Relaxed point defects in Ag2HgSiSe3S (Cm)

Each is one defect in a periodic cell, named by the atoms that it adds and removes. Nearby atoms may have rearranged, and its site needn't be the most stable one. Unless it was free, the lattice is the bulk crystal's, which may come from another functional.

S in place of one Ag atom (Ag11Hg6S7Se18Si6, charge +1), loosely relaxed in r2SCAN+rVV10:
48
Lattice="-8.1724 4.0459 5.7908 -4.1772 8.0918 -5.8388 -4.1772 -8.0918 -5.8388" pbc="T T T"
S -8.452 0.218 -9.693
Se -6.326 -2.282 -7.468
Se -10.587 1.764 -7.307
Se -6.168 2.169 -7.346
Ag -8.431 2.247 -5.982
Ag -8.516 -2.159 -5.928
Ag -12.863 2.144 -5.843
Ag -8.322 5.868 -5.832
Ag -4.368 -2.35 -5.716
Ag -4.133 1.782 -5.736
Ag -4.263 6.619 -5.724
S -4.172 -6.142 -4.983
Se -7.82 -0.002 -4.611
Se -3.732 4.19 -4.642
Se -11.83 4.251 -4.619
Se -7.907 8.186 -4.57
S -8.587 -4.138 -4.449
S -12.55 0.187 -4.352
S -4.302 -0.219 -4.295
S -8.338 3.989 -4.235
Se -3.955 -4.193 -3.869
Si -14.303 0.029 -3.201
Hg -5.858 3.905 -3.157
Hg -9.986 -0.057 -3.112
Si -6.065 -0.061 -3.13
Si -10.113 4.013 -3.091
Hg -10.085 8.021 -3.011
Si -6.287 8.152 -2.976
Si -14.15 8.027 -2.921
Hg -13.657 3.947 -2.804
Hg -6.81 -4.008 -2.653
Se -10.62 -2.284 -1.878
Se -1.922 2.309 -1.752
Se -6.276 6.246 -1.775
Se -10.521 10.363 -1.791
Se -6.268 1.727 -1.719
Se -10.481 2.185 -1.743
Se -2.06 -2.215 -1.63
Se -10.245 5.781 -1.636
Se -6.225 -1.731 -1.542
Ag -8.637 -1.704 -0.366
Ag -4.092 2.2 -0.393
Ag -8.494 1.663 -0.175
Ag -8.249 6.339 0.016
Se -7.903 3.949 1.085
S -8.38 -0.113 1.559
Si -6.173 4.027 2.584
Hg -10.013 4.105 2.685

S in place of one Si atom (Ag12Hg6S7Se18Si5, charge +1, atomic moments summing to 0.7 μB), loosely relaxed in r2SCAN+rVV10:
48
Lattice="-8.1724 4.0459 5.7908 -4.1772 8.0918 -5.8388 -4.1772 -8.0918 -5.8388" pbc="T T T"
S -8.469 -0.029 -9.974
Si -10.26 -0.032 -8.875
Se -6.266 -2.222 -7.509
Se -10.571 1.752 -7.449
Se -6.419 2.192 -7.432
Ag -8.446 -2.201 -5.913
Ag -8.578 2.357 -5.882
Ag -8.631 5.765 -5.858
Ag -4.393 6.397 -5.947
Ag -4.514 -6.305 -5.774
Ag -4.305 -1.853 -5.849
Ag -4.494 1.942 -5.736
Ag -12.718 2.129 -5.709
Se -12.225 4.48 -4.914
Se -7.826 0.057 -4.584
Se -3.591 4.131 -4.621
Se -3.748 -4.08 -4.499
Se -7.847 8.016 -4.548
S -12.422 0.105 -4.294
S -8.387 -4.035 -4.233
S -4.269 0.001 -4.2
S -8.357 4.036 -4.072
Hg -14.027 4.009 -3.165
Si -14.189 0.029 -3.138
Si -6.053 -0.006 -3.084
S -10.084 3.918 -3.06
Hg -9.875 -0.036 -2.973
Si -14.364 8.047 -3.013
Hg -5.876 -4.078 -2.91
Hg -5.531 4.059 -2.87
Hg -9.833 7.929 -2.845
Se -10.635 -2.308 -1.807
Se -6.407 -1.766 -1.652
Se -6.252 1.805 -1.683
Se -2.162 2.269 -1.708
Se -10.424 10.272 -1.734
Se -2.259 -2.273 -1.587
Se -6.317 6.252 -1.637
Se -10.238 2.137 -1.465
Se -10.469 5.731 -1.532
Ag -8.823 -1.43 -0.228
Ag -4.286 2.18 -0.002
Ag -8.49 6.275 0.022
Ag -8.259 1.581 0.1
Se -7.8 3.974 1.218
S -8.34 -0.136 1.806
Si -6.007 3.97 2.693
Hg -9.884 3.999 2.825

Se in place of one Ag atom (Ag11Hg6S6Se19Si6, charge +1), loosely relaxed in r2SCAN+rVV10:
48
Lattice="-8.1724 4.0459 5.7908 -4.1772 8.0918 -5.8388 -4.1772 -8.0918 -5.8388" pbc="T T T"
S -8.484 0.274 -9.809
Se -6.301 -2.313 -7.477
Se -6.205 2.152 -7.4
Se -10.575 1.72 -7.289
Ag -8.422 2.273 -5.971
Ag -8.5 -2.136 -5.946
Ag -8.328 5.824 -5.898
Ag -4.328 -2.232 -5.752
Ag -12.845 2.118 -5.766
Ag -4.144 6.681 -5.784
Ag -4.218 1.883 -5.717
Se -4.534 -5.84 -5.058
Se -3.706 4.247 -4.655
Se -7.812 0.003 -4.597
Se -11.812 4.252 -4.638
Se -7.907 8.143 -4.574
S -8.531 -4.093 -4.414
S -4.292 -0.141 -4.279
S -12.519 0.117 -4.329
S -8.332 4.006 -4.223
Se -3.96 -3.929 -3.747
Hg -5.807 3.869 -3.158
Hg -9.937 -0.168 -3.062
Si -6.057 -0.062 -3.113
Si -10.111 3.984 -3.088
Hg -10.041 7.925 -3.01
Si -6.257 8.141 -3
Hg -13.703 3.914 -2.895
Si -14.13 8.051 -2.918
Hg -6.804 -4.064 -2.545
Se -10.655 -2.367 -1.812
Se -10.478 2.134 -1.77
Se -2.071 2.227 -1.835
Se -6.242 6.226 -1.807
Se -10.427 10.301 -1.814
Se -6.293 1.73 -1.708
Se -1.981 -2.218 -1.563
Se -10.288 5.728 -1.605
Se -6.257 -1.741 -1.539
Ag -8.673 -1.687 -0.341
Ag -4.167 2.2 -0.3
Ag -8.523 1.658 -0.153
Ag -8.245 6.321 -0.038
Se -7.848 3.943 1.077
S -8.358 -0.107 1.571
Hg -9.967 4.006 2.64
Si -6.13 3.992 2.595
Si -10.111 8.09 2.625

Se in place of one Si atom (Ag12Hg6S6Se19Si5, charge +1, atomic moments summing to 0.8 μB), relaxed in r2SCAN+rVV10:
48
Lattice="-8.1724 4.0459 5.7908 -4.1772 8.0918 -5.8388 -4.1772 -8.0918 -5.8388" pbc="T T T"
S -8.472 -0.013 -9.949
Si -10.275 -0.019 -8.872
Se -6.312 -2.201 -7.451
Se -10.565 1.768 -7.452
Se -6.33 2.189 -7.445
Ag -8.501 -2.246 -5.921
Ag -12.862 1.753 -5.923
Ag -8.515 2.165 -5.941
Ag -4.482 6.423 -5.909
Ag -4.523 -6.382 -5.835
Ag -8.537 5.867 -5.85
Ag -4.402 -1.916 -5.733
Ag -4.476 1.951 -5.665
Se -12.336 4.127 -5
Se -3.588 4.177 -4.596
Se -3.733 -4.151 -4.513
Se -7.828 -0.028 -4.523
Se -7.856 8.101 -4.544
S -8.102 3.984 -4.325
S -8.376 -4.014 -4.192
S -4.277 -0.005 -4.167
S -12.402 0.159 -4.128
Se -10.004 4.01 -3.169
Si -14.23 0.062 -3.076
Hg -14.022 4.029 -3.112
Si -6.053 -0.001 -3.035
Hg -5.667 4.063 -2.997
Hg -5.829 -4.047 -2.893
Hg -9.801 0.057 -2.834
Hg -9.817 7.96 -2.824
Se -10.606 -2.262 -1.789
Se -10.553 10.328 -1.807
Se -2.231 -2.262 -1.674
Se -6.279 1.819 -1.663
Se -2.209 2.274 -1.69
Se -6.354 -1.778 -1.601
Se -6.34 6.266 -1.649
Se -10.348 2.202 -1.437
Se -10.425 5.853 -1.431
Ag -8.721 -1.632 -0.158
Ag -4.327 2.26 -0.012
Ag -8.32 1.652 0.084
Ag -8.419 6.435 0.095
Se -7.797 4.044 1.172
S -8.308 -0.141 1.729
Si -6.021 4.044 2.68
Si -10.14 -0.058 2.773
Hg -9.864 4.051 2.793

Ag in place of one S atom (Ag13Hg6S5Se18Si6, charge +1), loosely relaxed in r2SCAN+rVV10:
48
Lattice="-8.1724 4.0459 5.7908 -4.1772 8.0918 -5.8388 -4.1772 -8.0918 -5.8388" pbc="T T T"
Ag -8.081 -1.128 -9.126
Si -10.247 0.108 -9.109
Se -6.15 -2.132 -7.581
Se -10.457 1.801 -7.577
Se -6.406 2.281 -7.416
Ag -8.436 -2.205 -6.158
Ag -4.391 6.467 -6.015
Ag -12.536 1.808 -5.859
Ag -4.333 1.912 -5.873
Ag -8.562 2.085 -5.805
Ag -8.543 5.919 -5.765
Ag -4.347 -1.979 -5.593
Ag -4.229 -7.033 -4.951
Se -11.75 4.083 -4.739
Se -3.818 -4.329 -4.55
Se -7.948 -0.098 -4.459
Se -3.73 4.192 -4.512
S -12.496 -0.061 -4.258
S -8.503 -3.837 -4.171
S -4.339 0.06 -4.203
S -8.356 3.995 -4.225
Hg -13.819 4.484 -3.286
Si -14.253 0.006 -3.086
Si -10.132 3.997 -3.079
Hg -5.963 -3.955 -2.985
Si -6.112 0.022 -3.05
Hg -5.915 3.971 -2.988
Hg -9.913 8.052 -3.044
Hg -10.045 -0.13 -2.84
Se -6.374 6.379 -1.812
Se -2.304 -2.232 -1.679
Se -10.484 2.238 -1.654
Se -10.351 5.815 -1.689
Se -10.346 10.29 -1.655
Se -6.317 -1.754 -1.599
Se -6.287 1.777 -1.586
Se -10.737 -2.384 -1.512
Se -2.006 2.366 -1.508
Ag -8.621 -1.674 -0.244
Ag -8.507 1.629 -0.105
Ag -4.239 2.558 -0.124
Ag -8.414 6.092 0.043
Se -3.681 0.167 1.133
Se -7.845 3.875 1.307
S -8.406 -0.092 1.66
Si -10.212 0.006 2.738
Si -6.091 4.037 2.804
Hg -9.936 4.191 2.903

Ag in place of one S atom (Ag13Hg6S5Se18Si6, charge -1), loosely relaxed in r2SCAN+rVV10:
48
Lattice="-8.1724 4.0459 5.7908 -4.1772 8.0918 -5.8388 -4.1772 -8.0918 -5.8388" pbc="T T T"
Ag -8.12 -1.229 -9.342
Se -6.34 2.104 -7.604
Se -6.311 -2.142 -7.505
Se -10.603 1.766 -7.446
Ag -8.453 2.346 -6.053
Ag -8.468 -2.178 -5.931
Ag -4.406 1.935 -5.913
Ag -8.495 5.7 -5.704
Ag -4.465 -1.961 -5.625
Ag -12.625 2.066 -5.574
Se -11.387 4.284 -4.866
Ag -4.418 -7.004 -4.833
Se -7.986 8.078 -4.58
Se -3.87 -4.314 -4.523
Se -7.844 0.084 -4.544
Se -3.778 4.139 -4.409
Hg -14.141 4.352 -4.345
S -8.444 -3.94 -4.179
S -12.565 0.039 -4.174
S -4.273 0.087 -4.22
S -8.17 3.876 -4.047
Si -6.134 8.183 -3.183
Si -10.229 -4.043 -3.071
Si -6.052 0.067 -3.086
Si -10.043 4.022 -3.07
Si -14.296 0.029 -2.965
Hg -10.113 8.005 -3.049
Hg -9.882 -0.083 -2.884
Hg -5.948 -4.036 -2.83
Hg -5.852 4.112 -2.713
Se -2.347 -2.279 -1.691
Se -10.568 2.236 -1.717
Se -10.274 10.318 -1.66
Se -10.661 -2.296 -1.641
Se -6.234 -1.704 -1.636
Se -10.322 5.781 -1.605
Se -6.39 6.444 -1.579
Se -6.21 1.761 -1.536
Se -1.948 2.297 -1.465
Ag -12.549 10.395 -0.386
Ag -8.549 -1.589 -0.307
Ag -8.544 1.667 -0.226
Ag -4.141 2.32 -0.009
Ag -8.451 6.183 0.178
Se -7.818 3.876 1.293
S -8.458 -0.006 1.615
Si -10.244 -0.095 2.762
Hg -9.897 4.129 2.948

Ag in place of one Se atom (Ag13Hg6S6Se17Si6, charge +1), loosely relaxed in r2SCAN+rVV10:
48
Lattice="-8.1724 4.0459 5.7908 -4.1772 8.0918 -5.8388 -4.1772 -8.0918 -5.8388" pbc="T T T"
S -8.519 0.006 -10.005
Ag -11.709 2.027 -8.65
Hg -9.419 3.334 -8.176
Se -6.358 2.188 -7.61
Se -6.359 -2.249 -7.438
Ag -8.668 5.493 -6.188
Ag -8.462 -2.121 -5.806
Ag -4.418 -1.785 -5.772
Ag -12.631 1.946 -5.812
Ag -4.543 1.969 -5.787
Ag -4.474 -6.203 -5.747
Ag -8.115 2.503 -5.746
Se -7.934 7.803 -4.72
Se -11.909 4.157 -4.648
Se -3.723 -3.99 -4.483
Se -7.857 0.151 -4.541
Se -3.771 4.145 -4.477
S -12.536 0.034 -4.224
S -4.29 0.097 -4.189
S -8.459 -3.97 -4.137
S -8.395 4.229 -4.037
Hg -10.091 7.831 -3.177
Si -6.195 8.08 -3.181
Si -14.313 0.011 -3.084
Hg -14.005 3.89 -3.103
Hg -9.97 -0.055 -2.986
Si -6.058 0.049 -3.041
Si -10.24 4.032 -3.038
Hg -5.73 4.152 -2.705
Se -6.386 -1.872 -1.904
Se -10.278 10.243 -1.787
Se -10.548 -2.28 -1.654
Se -10.502 2.22 -1.676
Se -2.094 -2.283 -1.603
Se -6.248 1.822 -1.58
Se -2.232 2.299 -1.595
Se -10.539 5.793 -1.588
Se -6.326 6.494 -1.542
Ag -8.433 -1.692 -0.273
Ag -8.466 1.835 -0.134
Ag -12.392 10.385 -0.132
Ag -8.525 6.288 -0.037
Ag -4.306 2.128 0.206
Se -7.897 4.039 1.278
S -8.317 -0.002 1.534
Si -10.087 0.032 2.681
Si -6.121 4.066 2.731
Hg -10.009 4.085 2.876

Ag in place of one Se atom (Ag13Hg6S6Se17Si6, charge -1), loosely relaxed in r2SCAN+rVV10:
48
Lattice="-8.1724 4.0459 5.7908 -4.1772 8.0918 -5.8388 -4.1772 -8.0918 -5.8388" pbc="T T T"
S -8.728 0.075 -9.946
Se -6.401 2.006 -7.662
Se -6.399 -2.136 -7.631
Se -10.561 1.812 -7.268
Ag -4.425 -1.647 -6.051
Ag -8.403 -2.346 -5.958
Ag -4.471 1.653 -5.985
Ag -8.326 2.195 -5.885
Ag -12.779 2.102 -5.75
Ag -4.503 -6.108 -5.673
Ag -8.473 5.85 -5.723
Ag -4.404 6.252 -5.66
Ag -11.578 4.455 -4.83
Se -3.601 3.934 -4.612
Se -3.755 -3.889 -4.5
Se -7.825 -0.094 -4.499
Se -8.034 8.137 -4.412
S -12.47 0.169 -4.181
S -8.432 -4.012 -4.112
S -4.314 -0.042 -4.128
Hg -14.141 3.971 -4.081
S -8.072 3.97 -4.147
Si -14.27 0.049 -3.063
Si -9.956 4.048 -3.13
Hg -5.72 4.073 -3.088
Hg -9.954 0.049 -2.968
Si -6.087 -0.035 -2.985
Si -14.375 7.97 -3.014
Hg -5.812 -4.152 -2.873
Si -6.275 8.106 -2.92
Hg -10.117 7.973 -2.799
Se -10.649 -2.255 -1.743
Se -2.156 2.244 -1.664
Se -10.536 10.338 -1.662
Se -6.239 1.767 -1.61
Se -10.295 2.281 -1.633
Se -6.347 6.276 -1.576
Se -2.156 -2.356 -1.547
Se -6.295 -1.858 -1.538
Se -10.272 5.715 -1.51
Ag -8.657 -1.54 -0.315
Ag -8.358 1.613 0.004
Ag -4.253 2.297 0.007
Ag -8.376 6.318 0.18
Se -7.848 3.954 1.26
S -8.386 -0.177 1.699
Si -6.091 4.015 2.752
Hg -9.946 3.949 2.901

Ag in place of one Se atom (Ag13Hg6S6Se17Si6, charge -3), loosely relaxed in r2SCAN+rVV10:
48
Lattice="-8.1724 4.0459 5.7908 -4.1772 8.0918 -5.8388 -4.1772 -8.0918 -5.8388" pbc="T T T"
S -8.636 -0.01 -9.771
Se -6.323 -2.047 -7.67
Se -6.324 2.071 -7.711
Se -10.685 1.306 -7.103
Ag -8.38 2.428 -6.082
Ag -4.445 1.768 -5.966
Ag -8.534 5.606 -5.954
Ag -4.423 -1.855 -5.909
Ag -12.953 1.917 -5.869
Ag -8.243 -2.216 -5.833
Ag -4.479 6.403 -5.705
Ag -4.527 -6.315 -5.626
Ag -10.997 3.987 -5.513
Se -3.466 4.026 -4.715
Se -3.788 -4.015 -4.475
Se -7.867 0.149 -4.545
Se -7.959 7.916 -4.483
S -4.392 0.024 -4.181
S -12.455 0.117 -4.179
Hg -13.675 4.087 -4.203
S -8.463 -3.974 -4.056
S -8.032 3.985 -4.084
Si -10.011 4.002 -3.251
Hg -5.505 4.105 -3.124
Si -14.243 0.098 -3.048
Si -6.153 0.2 -2.985
Hg -10.147 7.998 -3.002
Hg -9.946 0.09 -2.945
Si -6.277 7.902 -2.89
Hg -5.615 -4.103 -2.276
Se -10.647 10.36 -1.776
Se -10.673 -2.219 -1.726
Se -10.344 5.733 -1.668
Se -2.154 -2.305 -1.626
Se -6.105 2.016 -1.621
Se -10.302 2.328 -1.609
Se -2.191 2.34 -1.591
Se -6.234 6.055 -1.559
Se -6.418 -1.411 -1.482
Ag -8.65 -1.931 -0.142
Ag -8.247 1.781 -0.071
Ag -8.411 6.385 -0.022
Ag -4.236 2.175 0.252
Se -7.977 4.073 1.288
S -8.388 -0.101 1.544
Si -10.164 -0.072 2.721
Si -6.154 4.093 2.712
Hg -10.12 4.081 2.881

Ag in place of one Se atom (Ag13Hg6S6Se17Si6, charge -2, atomic moments summing to 0.6 μB), loosely relaxed in r2SCAN+rVV10:
48
Lattice="-8.1724 4.0459 5.7908 -4.1772 8.0918 -5.8388 -4.1772 -8.0918 -5.8388" pbc="T T T"
S -8.607 0.02 -9.81
Se -6.323 -2.043 -7.688
Se -6.33 2.063 -7.677
Se -10.661 1.592 -7.295
Ag -8.379 2.407 -6.03
Ag -8.228 -2.263 -5.879
Ag -4.444 -1.856 -5.921
Ag -4.45 1.763 -5.926
Ag -12.915 1.941 -5.865
Ag -8.532 5.624 -5.937
Ag -4.534 -6.303 -5.672
Ag -4.446 6.379 -5.698
Ag -11.03 4.019 -5.445
Se -3.576 4.021 -4.644
Se -3.789 -4.015 -4.46
Se -7.862 0.097 -4.545
Se -7.954 7.95 -4.509
S -4.365 -0.025 -4.169
S -12.474 0.126 -4.22
S -8.449 -3.969 -4.064
S -8.003 4.004 -4.088
Hg -13.683 4.068 -4.134
Si -9.976 4.007 -3.226
Si -14.262 0.105 -3.078
Hg -9.95 0.07 -2.951
Si -6.134 0.114 -3.009
Hg -5.6 4.105 -2.99
Hg -10.108 8.013 -2.972
Si -6.25 7.973 -2.949
Hg -5.54 -4.076 -2.385
Se -10.622 10.358 -1.766
Se -10.667 -2.221 -1.738
Se -10.368 5.735 -1.676
Se -2.137 -2.311 -1.609
Se -6.141 1.886 -1.587
Se -10.322 2.312 -1.632
Se -2.191 2.347 -1.616
Se -6.431 -1.591 -1.53
Se -6.256 6.204 -1.519
Ag -8.695 -1.95 -0.095
Ag -8.303 1.762 -0.056
Ag -8.456 6.36 -0.005
Ag -4.221 2.216 0.214
Se -7.956 4.056 1.273
S -8.384 -0.119 1.562
Si -6.14 4.086 2.703
Si -10.147 -0.085 2.752
Hg -10.065 4.075 2.911

Ag in place of one Hg atom (Ag13Hg5S6Se18Si6, charge -1), relaxed in r2SCAN+rVV10:
48
Lattice="-8.1724 4.0459 5.7908 -4.1772 8.0918 -5.8388 -4.1772 -8.0918 -5.8388" pbc="T T T"
S -8.463 0.004 -9.97
Si -10.263 -0.004 -8.895
Se -6.384 2.216 -7.552
Se -6.39 -2.245 -7.532
Se -10.526 1.777 -7.469
Ag -8.46 -2.265 -5.877
Ag -4.459 -1.738 -5.911
Ag -4.473 1.763 -5.893
Ag -8.48 2.309 -5.936
Ag -8.547 5.83 -5.88
Ag -4.413 -6.252 -5.775
Ag -12.666 1.818 -5.808
Ag -4.407 6.279 -5.794
Se -7.852 0.024 -4.567
Se -11.929 4.048 -4.595
Se -3.706 3.994 -4.554
Se -7.854 8.081 -4.557
Se -3.708 -3.979 -4.548
S -8.399 -4.041 -4.151
S -12.519 -0.033 -4.174
S -4.291 -0.001 -4.156
S -8.377 4.045 -4.17
Ag -14.12 4.02 -3.151
Si -10.194 -4.049 -3.057
Si -14.315 -0.003 -3.061
Si -6.089 -0.006 -3.067
Si -10.212 4.038 -3.116
Hg -9.946 -0.004 -2.975
Hg -5.828 4.054 -3.001
Hg -9.963 8.073 -2.976
Hg -5.78 -4.072 -2.938
Se -6.347 -1.796 -1.653
Se -10.425 2.26 -1.664
Se -10.436 5.811 -1.662
Se -10.437 -2.263 -1.639
Se -2.187 -2.261 -1.607
Se -6.306 1.784 -1.647
Se -2.186 2.235 -1.609
Se -6.302 6.299 -1.631
Se -10.432 10.343 -1.645
Ag -8.474 6.305 -0.06
Ag -8.478 -1.814 0.013
Ag -8.463 1.816 -0.046
Ag -4.342 2.26 -0.01
Se -7.761 4.056 1.264
S -8.339 0.031 1.652
Si -10.132 -0.016 2.772
Hg -9.847 4.031 2.878

Hg in place of one S atom (Ag12Hg7S5Se18Si6, charge +2), relaxed in r2SCAN+rVV10:
48
Lattice="-8.1724 4.0459 5.7908 -4.1772 8.0918 -5.8388 -4.1772 -8.0918 -5.8388" pbc="T T T"
Hg -8.421 -0.058 -10.163
Se -6.329 -2.197 -7.523
Se -6.471 2.212 -7.475
Se -10.433 1.827 -7.438
Ag -8.459 -2.179 -5.966
Ag -4.477 1.969 -5.851
Ag -4.467 -1.914 -5.693
Ag -8.511 2.196 -5.721
Ag -8.462 5.854 -5.712
Ag -12.39 1.846 -5.628
Se -11.82 4.168 -4.606
Se -3.87 -4.178 -4.502
Se -7.785 -0.051 -4.544
Se -3.775 4.195 -4.547
Se -8.023 8.105 -4.427
S -8.42 -4.014 -4.312
S -4.274 0.077 -4.251
S -12.505 -0.097 -4.171
S -8.344 4.015 -4.1
Si -10.153 -4.033 -3.102
Hg -6.099 -3.985 -3.07
Si -14.318 0.03 -3.124
Si -6.021 0.006 -3.06
Hg -9.87 0.089 -2.978
Hg -5.845 3.946 -2.985
Si -10.146 4.044 -3.019
Hg -13.826 4.099 -2.959
Hg -10.261 8.086 -2.817
Si -6.43 8.074 -2.849
Se -10.216 -2.244 -1.688
Se -2.319 -2.249 -1.67
Se -10.548 2.25 -1.658
Se -2.296 2.265 -1.694
Se -6.154 -1.774 -1.632
Se -6.325 1.76 -1.621
Se -10.415 5.792 -1.559
Se -6.376 6.232 -1.584
Se -10.097 10.425 -1.573
Ag -12.405 10.081 -0.587
Ag -12.436 -1.992 -0.492
Ag -8.545 1.667 -0.171
Ag -8.245 -1.643 -0.085
Ag -4.348 2.161 -0.02
Ag -8.467 6.091 0.103
Se -7.753 3.868 1.297
S -8.436 0.036 1.682
Hg -9.957 4.058 2.723
Si -10.25 -0.031 2.757

Hg in place of one S atom (Ag12Hg7S5Se18Si6, charge +1, atomic moments summing to 0.6 μB), loosely relaxed in r2SCAN+rVV10:
48
Lattice="-8.1724 4.0459 5.7908 -4.1772 8.0918 -5.8388 -4.1772 -8.0918 -5.8388" pbc="T T T"
Hg -8.337 -0.058 -10.064
Se -6.299 -2.123 -7.545
Se -6.387 2.133 -7.529
Se -10.554 1.76 -7.404
Ag -8.452 -2.181 -6.051
Ag -8.485 2.226 -5.902
Ag -4.445 1.97 -5.842
Ag -4.474 -1.922 -5.684
Ag -8.491 5.746 -5.723
Ag -12.511 1.885 -5.533
Se -11.641 4.225 -4.722
Se -7.774 -0.02 -4.578
Se -3.778 4.156 -4.471
Se -8.067 8.049 -4.493
Se -3.9 -4.143 -4.413
S -8.425 -3.962 -4.324
S -4.24 0.072 -4.246
S -12.524 -0.083 -4.122
S -8.28 3.918 -4.099
Hg -13.911 4.076 -3.432
Si -10.161 -4.042 -3.121
Si -6.008 0.027 -3.095
Si -14.32 0.053 -3.044
Hg -9.816 0.08 -2.975
Si -10.094 4.032 -3.033
Si -6.378 8.057 -2.967
Hg -6.143 -4.058 -2.923
Hg -5.853 4.069 -2.875
Hg -10.229 8.069 -2.89
Se -10.273 -2.252 -1.703
Se -10.561 2.241 -1.687
Se -2.289 -2.264 -1.612
Se -6.173 -1.733 -1.635
Se -6.297 1.765 -1.629
Se -2.276 2.269 -1.626
Se -10.395 5.776 -1.579
Se -10.12 10.418 -1.593
Se -6.452 6.29 -1.536
Ag -12.385 10.043 -0.483
Ag -12.43 -1.956 -0.37
Ag -8.533 1.644 -0.223
Ag -8.315 -1.564 -0.122
Ag -4.354 2.176 0.034
Ag -8.534 6.099 0.189
Se -7.785 3.852 1.308
S -8.453 0.062 1.687
Si -10.246 -0.052 2.803
Hg -9.941 4.064 2.817

Hg in place of one Se atom (Ag12Hg7S6Se17Si6, charge +2), loosely relaxed in r2SCAN+rVV10:
48
Lattice="-8.1724 4.0459 5.7908 -4.1772 8.0918 -5.8388 -4.1772 -8.0918 -5.8388" pbc="T T T"
S -8.452 -0.115 -9.998
Se -6.489 2.149 -7.568
Se -6.314 -2.285 -7.462
Hg -10.363 1.919 -7.527
Ag -4.468 -6.538 -5.936
Ag -8.49 -2.293 -5.914
Ag -8.615 5.76 -5.926
Ag -4.644 1.89 -5.775
Ag -4.417 -1.868 -5.71
Ag -12.6 2.009 -5.69
Ag -8.171 2.411 -5.637
Se -3.725 -4.224 -4.616
Se -7.901 -0.006 -4.571
Se -3.722 4.113 -4.556
Se -11.845 4.21 -4.63
Se -7.899 8.079 -4.607
S -12.494 -0.009 -4.261
S -8.292 -4.075 -4.193
S -4.324 0.041 -4.147
S -8.352 4.229 -4.025
Hg -5.714 -3.496 -3.192
Si -6.119 7.82 -3.248
Si -10.106 -4.074 -3.104
Si -14.274 -0.017 -3.128
Si -6.124 0.087 -3.074
Hg -9.986 0.023 -2.984
Hg -13.885 3.915 -3.014
Si -10.183 4.064 -3.013
Hg -9.916 7.939 -2.897
Hg -5.662 4.007 -2.833
Se -10.496 -2.288 -1.736
Se -2.204 2.216 -1.705
Se -10.498 2.254 -1.655
Se -10.223 10.3 -1.672
Se -2.247 -2.274 -1.629
Se -6.452 -1.664 -1.579
Se -6.409 1.82 -1.609
Se -10.573 5.806 -1.567
Se -6.365 6.324 -1.583
Ag -12.465 10.361 -0.251
Ag -8.713 -1.629 -0.05
Ag -4.338 2.278 -0.102
Ag -8.585 1.73 0.001
Ag -8.578 6.187 0.013
Se -7.685 3.965 1.229
S -8.361 -0.015 1.73
Si -10.188 -0.027 2.76
Hg -9.79 4 2.799

Hg in place of one Se atom (Ag12Hg7S6Se17Si6, charge -2), loosely relaxed in r2SCAN+rVV10:
48
Lattice="-8.1724 4.0459 5.7908 -4.1772 8.0918 -5.8388 -4.1772 -8.0918 -5.8388" pbc="T T T"
S -8.644 -0.066 -9.877
Se -6.344 -2.061 -7.608
Se -6.438 2.092 -7.588
Se -10.74 1.536 -7.404
Ag -4.427 1.779 -6.04
Ag -8.545 2.417 -6.025
Ag -4.418 -1.85 -5.9
Ag -8.554 5.578 -5.948
Ag -8.264 -2.234 -5.817
Ag -12.968 1.983 -5.815
Ag -4.496 6.268 -5.729
Ag -4.524 -6.282 -5.629
Hg -11.112 4.064 -5.37
Se -7.879 0.151 -4.567
Se -3.536 3.996 -4.63
Se -7.995 7.879 -4.538
Se -3.922 -4.017 -4.366
S -4.365 0.055 -4.231
S -12.457 0.21 -4.164
S -8.463 -4 -4.071
S -8.09 3.97 -4.034
Hg -13.842 4.112 -4.042
Hg -5.604 4.109 -3.063
Si -14.259 0.12 -3.031
Si -6.12 0.196 -3.05
Si -9.989 3.981 -3.034
Si -6.268 7.899 -2.985
Si -14.413 7.992 -3.042
Hg -9.908 0.079 -2.922
Hg -10.084 8.004 -2.938
Hg -5.773 -4.064 -2.368
Se -10.637 10.341 -1.759
Se -10.685 -2.217 -1.747
Se -2.194 -2.292 -1.624
Se -6.43 -1.511 -1.611
Se -6.122 1.951 -1.601
Se -2.163 2.331 -1.606
Se -10.275 5.764 -1.551
Se -10.247 2.262 -1.477
Se -6.254 6.143 -1.537
Ag -8.722 -1.926 -0.106
Ag -8.179 1.667 0.048
Ag -8.342 6.402 0.117
Ag -4.196 2.17 0.22
Se -7.95 4.033 1.288
S -8.446 -0.198 1.645
Si -6.142 4.074 2.725
Hg -10.098 4.083 2.87

Hg in place of one Se atom (Ag12Hg7S6Se17Si6, charge +1, atomic moments summing to 0.6 μB), loosely relaxed in r2SCAN+rVV10:
48
Lattice="-8.1724 4.0459 5.7908 -4.1772 8.0918 -5.8388 -4.1772 -8.0918 -5.8388" pbc="T T T"
S -8.418 -0.201 -10.075
Se -6.318 -2.294 -7.478
Hg -10.346 1.983 -7.527
Se -6.494 2.171 -7.521
Ag -4.46 -6.545 -5.934
Ag -8.477 -2.247 -5.884
Ag -8.643 5.674 -5.939
Ag -4.612 1.829 -5.791
Ag -4.464 -1.902 -5.679
Ag -12.651 2.004 -5.693
Ag -8.283 2.504 -5.643
Se -7.812 7.978 -4.679
Se -3.741 -4.228 -4.584
Se -7.88 0.06 -4.592
Se -3.682 4.059 -4.571
Se -11.92 4.213 -4.59
S -12.473 -0.014 -4.274
S -8.297 -4.06 -4.2
S -4.325 0.015 -4.133
S -8.407 4.234 -3.946
Si -6.065 7.96 -3.17
Si -10.107 -4.079 -3.123
Si -14.253 -0.018 -3.134
Si -6.123 0.11 -3.061
Hg -14.06 3.957 -3.09
Hg -5.697 -3.609 -3.016
Hg -9.971 0.046 -3.014
Si -10.252 4.085 -2.974
Hg -9.794 7.932 -2.989
Hg -5.596 4.089 -2.824
Se -10.494 -2.283 -1.754
Se -2.278 -2.279 -1.66
Se -2.211 2.231 -1.691
Se -10.224 10.274 -1.719
Se -6.456 -1.626 -1.579
Se -6.364 1.877 -1.63
Se -10.535 2.247 -1.635
Se -10.565 5.87 -1.566
Se -6.321 6.302 -1.596
Ag -12.49 10.286 -0.313
Ag -8.707 -1.614 -0.066
Ag -8.562 1.706 -0.045
Ag -4.347 2.186 -0.003
Ag -8.523 6.191 -0.027
Se -7.711 3.957 1.235
S -8.348 -0.003 1.737
Si -10.179 -0.042 2.753
Hg -9.781 4.022 2.839
